Relaxed structures: P-42m AgIn5Se8(001) on F-43m InP(100)

2 cells of AgIn5Se8(001) on 4 of InP(100), with [100] along [001]; the film is strained by +1.3% and +1.3% in the plane and −1.5% along its normal. The learned potential PET-MAD placed the film on the substrate, for up to three pairs of terminations. DFT then relaxed up to 6 Å on each side of the interface, with the rest of the substrate held and the rest of the film rigid, and the same atoms of each slab alone.

The interface (4 Ag, 52 In, 32 P and 32 Se atoms), relaxed in r2SCAN+rVV10:
120
Lattice="4.162 4.162 0 -8.3241 8.3241 0 0 0 57.6" pbc="T T F"
In -0.001 0.005 6.609
In -4.163 4.167 6.609
P 0.001 2.387 6.817
P 0.001 5.946 6.815
P -4.161 6.549 6.817
P -4.161 10.108 6.815
In -2.08 6.242 8.37
In 2.078 6.243 8.371
In -6.242 10.404 8.37
In -2.084 10.405 8.371
P -2.088 4.161 9.858
P 2.088 4.16 9.858
P -6.25 8.323 9.858
P -2.074 8.322 9.858
In 0 0 11.322
In -4.162 4.162 11.322
In 0 4.162 11.322
In -4.162 8.324 11.322
P 0 2.081 12.793
P -4.162 6.243 12.793
P 0 6.243 12.793
P -4.162 10.405 12.793
In -2.081 2.081 14.265
In 2.081 2.081 14.265
In -6.243 6.243 14.265
In -2.081 6.243 14.265
P -2.081 4.162 15.736
P 2.081 4.162 15.736
P -6.243 8.324 15.736
P -2.081 8.324 15.736
In 0 0 17.207
In -4.162 4.162 17.207
In 0 4.162 17.207
In -4.162 8.324 17.207
P 0 2.081 18.679
P -4.162 6.243 18.679
P 0 6.243 18.679
P -4.162 10.405 18.679
In -2.081 2.081 20.151
In 2.081 2.081 20.151
In -6.243 6.243 20.151
In -2.081 6.243 20.151
P -2.081 4.162 21.622
P 2.081 4.162 21.622
P -6.243 8.324 21.622
P -2.081 8.324 21.622
In 0 0 23.094
In -4.162 4.162 23.094
In 0 4.162 23.094
In -4.162 8.324 23.094
P 0.021 2.082 24.558
P -4.187 6.246 24.564
P 0.025 6.24 24.564
P -4.183 10.404 24.558
In 2.112 6.143 26.044
In -2.081 6.242 25.991
In -6.274 6.341 26.044
In 2.081 2.081 26.082
P -2.136 4.139 27.452
P -2.025 8.346 27.452
P 2.429 4.136 27.627
P -6.59 8.349 27.627
In 0.115 4.061 28.404
In -4.276 8.422 28.404
Ag 0 8.321 28.744
Se 0.005 1.852 30.2
Se -4.164 10.63 30.2
Se 0.003 6.169 30.369
Se -4.162 6.313 30.368
In -6.241 10.403 31.708
In -1.999 2.066 31.787
In -2.16 10.416 31.787
In -2.08 6.241 31.873
Se 2.248 4.124 33.425
Se -6.408 8.358 33.425
Se -2.269 4.122 33.458
Se -1.891 8.36 33.458
In 0 4.16 34.755
In -4.162 8.322 34.755
Se -0.001 1.884 36.035
Se -4.163 6.046 36.035
Se 0.006 6.435 36.036
Se -4.156 10.598 36.036
In -2.08 6.24 37.694
In 2.081 6.242 37.7
In -6.242 10.402 37.694
In -2.081 10.404 37.7
Se -1.875 4.161 39.19
Se 1.891 4.158 39.19
Se -6.037 8.323 39.19
Se -2.271 8.32 39.19
Ag -4.154 4.162 40.538
Ag -8.316 8.324 40.538
Se 0.003 2.286 41.87
Se -0.003 6.041 41.869
Se -4.159 6.448 41.87
Se -4.165 10.203 41.869
In -2.081 6.239 43.367
In 2.082 6.238 43.359
In -6.243 10.401 43.367
In -2.08 10.4 43.359
Se -2.265 4.155 45.025
Se 2.266 4.162 45.024
Se -6.427 8.317 45.025
Se -1.896 8.324 45.024
In 0 4.16 46.316
In -4.162 8.322 46.316
Se -0.034 1.891 47.623
Se -4.123 6.063 47.598
Se -0.038 6.416 47.602
Se -4.131 10.592 47.623
In -6.243 10.4 49.234
In -2.147 2.175 49.278
In -2.083 6.234 49.336
In -2.019 10.301 49.272
Se -2.086 4.164 50.82
Se 1.714 4.165 50.752
Se -5.875 8.307 50.751
Se -2.075 8.308 50.811
Ag -4.162 12.476 50.946

The strained slab of P-42m AgIn5Se8(001) alone (4 Ag, 20 In and 32 Se atoms), relaxed in r2SCAN+rVV10:
56
Lattice="4.162 4.162 0 -8.3241 8.3241 0 0 0 34.56" pbc="T T F"
Ag 0.003 8.315 6.863
Se 0.01 2.065 6.997
Se -4.17 10.41 6.995
Se 0.012 5.867 7.062
Se -4.166 6.601 7.061
In -1.98 2.009 8.541
In -6.242 10.401 8.477
In -2.178 10.464 8.535
In -2.077 6.238 8.582
Se -2.267 4.123 10.191
Se 2.255 4.117 10.216
Se -6.414 8.358 10.212
Se -1.896 8.354 10.189
In 0 4.156 11.505
In -4.162 8.318 11.505
Se -0.001 1.88 12.786
Se -4.164 6.042 12.786
Se 0.006 6.431 12.786
Se -4.156 10.593 12.786
In -2.08 6.236 14.444
In -6.242 10.398 14.444
In 2.081 6.238 14.45
In -2.081 10.4 14.45
Se -1.875 4.157 15.94
Se 1.89 4.154 15.94
Se -6.037 8.319 15.94
Se -2.272 8.316 15.94
Ag -4.155 4.158 17.289
Ag -8.317 8.32 17.289
Se 0.003 2.282 18.62
Se -0.004 6.037 18.62
Se -4.159 6.444 18.62
Se -4.166 10.199 18.62
In -2.081 6.235 20.118
In 2.081 6.234 20.109
In -6.243 10.397 20.118
In -2.081 10.396 20.109
Se -2.266 4.151 21.775
Se 2.265 4.158 21.775
Se -6.428 8.313 21.775
Se -1.897 8.32 21.775
In 0 4.156 23.066
In -4.162 8.318 23.066
Se -4.123 6.059 24.348
Se -0.035 1.886 24.374
Se -0.039 6.412 24.352
Se -4.132 10.588 24.373
In -2.147 2.171 26.028
In -2.02 10.297 26.023
In -6.244 10.396 25.985
In -2.084 6.229 26.086
Se 1.713 4.161 27.502
Se -5.875 8.303 27.502
Se -2.087 4.16 27.571
Se -2.075 8.304 27.562
Ag -4.163 12.472 27.697

The interface (4 Ag, 52 In, 32 P and 32 Se atoms), relaxed in r2SCAN+rVV10:
120
Lattice="4.162 4.162 0 -8.3241 8.3241 0 0 0 60.48" pbc="T T F"
P 0.004 6.188 7.321
P -4.158 10.35 7.321
In -1.606 6.25 9.143
In -5.768 10.412 9.143
In 1.603 6.253 9.153
In -2.56 10.415 9.153
P -2.086 4.17 10.555
P 2.081 4.167 10.551
P -6.248 8.332 10.555
P -2.081 8.329 10.551
In -0.003 0.025 12.05
In -0.002 4.137 12.046
In -4.165 4.187 12.05
In -4.164 8.3 12.046
P 0 2.081 13.514
P -4.162 6.243 13.514
P 0 6.243 13.514
P -4.162 10.405 13.514
In -2.081 2.081 14.986
In 2.081 2.081 14.986
In -6.243 6.243 14.986
In -2.081 6.243 14.986
P -2.081 4.162 16.457
P 2.081 4.162 16.457
P -6.243 8.324 16.457
P -2.081 8.324 16.457
In 0 0 17.929
In -4.162 4.162 17.929
In 0 4.162 17.929
In -4.162 8.324 17.929
P 0 2.081 19.4
P -4.162 6.243 19.4
P 0 6.243 19.4
P -4.162 10.405 19.4
In -2.081 2.081 20.872
In 2.081 2.081 20.872
In -6.243 6.243 20.872
In -2.081 6.243 20.872
P -2.081 4.162 22.343
P 2.081 4.162 22.343
P -6.243 8.324 22.343
P -2.081 8.324 22.343
In 0 0 23.815
In -4.162 4.162 23.815
In 0 4.162 23.815
In -4.162 8.324 23.815
P 0 2.081 25.286
P -4.162 6.243 25.286
P 0 6.243 25.286
P -4.162 10.405 25.286
In -2.069 2.101 26.746
In 2.093 2.132 26.779
In -6.246 6.248 26.758
In -2.095 6.153 26.77
P -1.998 8.282 28.148
P -6.236 8.358 28.218
P -2.064 4.087 28.313
P 2.238 4.231 28.279
In -4.087 8.175 29.538
In 0.147 4.479 29.664
In -0.043 7.853 29.789
In 0.14 0.164 29.855
P -3.951 6.066 30.977
Se -4.207 10.334 31.095
Ag -1.438 5.941 31.267
P 0.378 2.351 31.414
Se -1.689 3.099 32.07
Se -5.044 6.95 32.814
Se -0.984 7.504 33.255
In 1.912 2.305 33.607
In -3.563 10.624 33.843
In 1.196 6.579 34.231
In -3.061 6.637 34.465
Se -7.135 8.642 35.352
Se 1.084 4.332 35.452
Se -2.669 4.504 35.909
Se -3.256 8.833 35.888
In 3.261 4.541 36.962
In -0.901 8.703 36.962
Se -0.894 2.654 38.243
Se -0.902 6.426 38.243
Se -5.056 6.816 38.243
Se -5.064 10.588 38.243
In 1.181 2.46 39.907
In -2.981 6.622 39.907
In 1.181 6.62 39.901
In -2.981 10.783 39.901
Se -3.172 4.539 41.397
Se 1.386 4.541 41.397
Se -7.334 8.701 41.397
Se -2.775 8.703 41.397
Ag -0.893 4.543 42.746
Ag -5.055 8.705 42.746
Se -0.904 2.26 44.077
Se -5.066 6.422 44.077
Se -0.898 6.829 44.077
Se -5.06 10.991 44.077
In 1.181 2.457 45.566
In -2.981 6.619 45.566
In 1.18 6.62 45.575
In -2.982 10.782 45.575
Se -2.797 4.543 47.231
Se 0.996 4.535 47.232
Se -6.959 8.705 47.231
Se -3.166 8.697 47.232
In 3.261 4.541 48.523
In -0.901 8.703 48.523
Se -0.939 2.634 49.809
Se -0.862 6.444 49.805
Se -5.032 6.81 49.83
Se -5.097 10.595 49.83
In -2.982 10.78 51.442
In 1.114 2.555 51.485
In -2.92 6.519 51.479
In 1.178 6.614 51.543
Se -2.976 4.527 53.019
Se 1.175 4.545 53.027
Se -7.511 8.707 52.959
Se -2.614 8.688 52.958
Ag -5.063 8.695 53.153
